Relaxed surfaces of La3Ni6Si2 (Im-3m)

Miller indices refer to the conventional cell with roughly a = 9.0 Å. A slab's termination, or an adsorbate's site, needn't be the most stable one. Unless it was free, the lattice is the bulk crystal's, which may come from another functional.

A (110) slab (12 La, 24 Ni and 8 Si atoms), relaxed in RPBE with the first 15 atoms held:
44
Lattice="7.9043 0 0 -2.6348 7.4523 0 0 0 26.6959" pbc="T T F"
Si 1.317 1.863 11.047
Si 3.952 5.589 11.047
Ni 3.471 1.227 12.148
Ni 0 3.681 12.148
Ni 2.635 3.726 12.071
Ni 5.27 3.771 12.148
Ni 1.799 6.225 12.148
La 6.392 1.069 12.422
La -1.123 6.383 12.422
Si 3.952 0 14.274
La 1.512 2.138 14.274
Ni 4.433 2.454 14.274
Si -1.317 3.726 14.274
Ni 0.836 4.998 14.274
La 3.758 5.314 14.274
La 1.095 1.548 7.68
La 4.175 5.904 7.68
Si 3.952 0 7.975
Si -1.317 3.726 7.975
Ni 6.108 1.27 8.141
Ni -0.839 6.182 8.141
La 4.134 2.666 9.619
La 1.136 4.786 9.619
Ni 0 0 9.845
Ni 2.629 0.142 9.998
Ni -0.742 2.526 9.998
Ni 6.012 4.926 9.998
Ni 2.64 7.31 9.998
La 6.381 1.077 16.057
La -1.112 6.375 16.057
Ni 3.538 1.34 16.436
Ni 5.186 3.67 16.436
Ni 0.084 3.782 16.436
Ni 1.731 6.112 16.436
Ni 2.635 3.726 16.775
Si 1.333 1.885 17.656
Si 3.937 5.568 17.656
Ni 5.296 0.037 18.304
Ni 7 2.447 18.304
Ni -1.73 5.006 18.304
Ni -0.027 7.415 18.304
Ni 0 0 18.374
La 4.271 2.569 19.018
La 0.999 4.883 19.018

A (110) slab with N added as an adsorbate (12 La, 1 N, 24 Ni and 8 Si atoms), relaxed in RPBE with the first 29 atoms held:
45
Lattice="7.9043 0 0 -2.6348 7.4523 0 0 0 26.6959" pbc="T T F"
La 4.271 2.569 6.428
La 0.999 4.883 6.428
Ni 0 0 7.072
Ni 5.296 0.037 7.142
Ni 7 2.447 7.142
Ni -1.73 5.006 7.142
Ni -0.027 7.415 7.142
Si 1.333 1.885 7.79
Si 3.937 5.568 7.79
Ni 2.635 3.726 8.671
Ni 3.538 1.34 9.009
Ni 5.186 3.67 9.009
Ni 0.084 3.782 9.009
Ni 1.731 6.112 9.009
La 6.381 1.077 9.389
La -1.112 6.375 9.389
Si 3.952 0 11.172
La 1.512 2.138 11.172
Ni 4.433 2.454 11.172
Si -1.317 3.726 11.172
Ni 0.836 4.998 11.172
La 3.758 5.314 11.172
La 6.392 1.069 13.024
La -1.123 6.383 13.024
Ni 3.471 1.227 13.298
Ni 0 3.681 13.298
Ni 5.27 3.771 13.298
Ni 1.799 6.225 13.298
Ni 2.635 3.726 13.375
Si 1.288 1.821 14.374
Si 3.981 5.631 14.375
Ni 2.595 0.207 15.535
Ni -0.67 2.515 15.535
Ni 5.939 4.935 15.534
Ni 2.673 7.245 15.534
Ni 5.269 7.451 15.641
La 4.14 2.661 15.8
La 1.128 4.79 15.8
Ni 6.04 1.317 17.346
Ni -0.772 6.134 17.346
N 2.633 3.724 17.422
Si 6.585 3.726 17.507
Si 1.318 7.451 17.507
La 1.326 1.876 17.92
La 3.943 5.576 17.918

A (110) slab (12 La, 24 Ni and 8 Si atoms), relaxed in RPBE with the first 29 atoms held:
44
Lattice="7.9043 0 0 -2.6348 7.4523 0 0 0 26.6959" pbc="T T F"
La 4.271 2.569 6.428
La 0.999 4.883 6.428
Ni 0 0 7.072
Ni 5.296 0.037 7.142
Ni 7 2.447 7.142
Ni -1.73 5.006 7.142
Ni -0.027 7.415 7.142
Si 1.333 1.885 7.79
Si 3.937 5.568 7.79
Ni 2.635 3.726 8.671
Ni 3.538 1.34 9.009
Ni 5.186 3.67 9.009
Ni 0.084 3.782 9.009
Ni 1.731 6.112 9.009
La 6.381 1.077 9.389
La -1.112 6.375 9.389
Si 3.952 0 11.172
La 1.512 2.138 11.172
Ni 4.433 2.454 11.172
Si -1.317 3.726 11.172
Ni 0.836 4.998 11.172
La 3.758 5.314 11.172
La 6.392 1.069 13.024
La -1.123 6.383 13.024
Ni 3.471 1.227 13.298
Ni 0 3.681 13.298
Ni 5.27 3.771 13.298
Ni 1.799 6.225 13.298
Ni 2.635 3.726 13.375
Si 1.336 1.889 14.447
Si 3.934 5.563 14.447
Ni 2.63 0.139 15.45
Ni -0.746 2.526 15.45
Ni 6.015 4.927 15.45
Ni 2.64 7.313 15.45
Ni 0 0 15.591
La 4.138 2.663 15.839
La 1.132 4.789 15.839
Ni 6.11 1.269 17.311
Ni -0.841 6.184 17.311
Si 3.952 0 17.475
Si -1.317 3.726 17.475
La 1.093 1.546 17.774
La 4.177 5.907 17.774
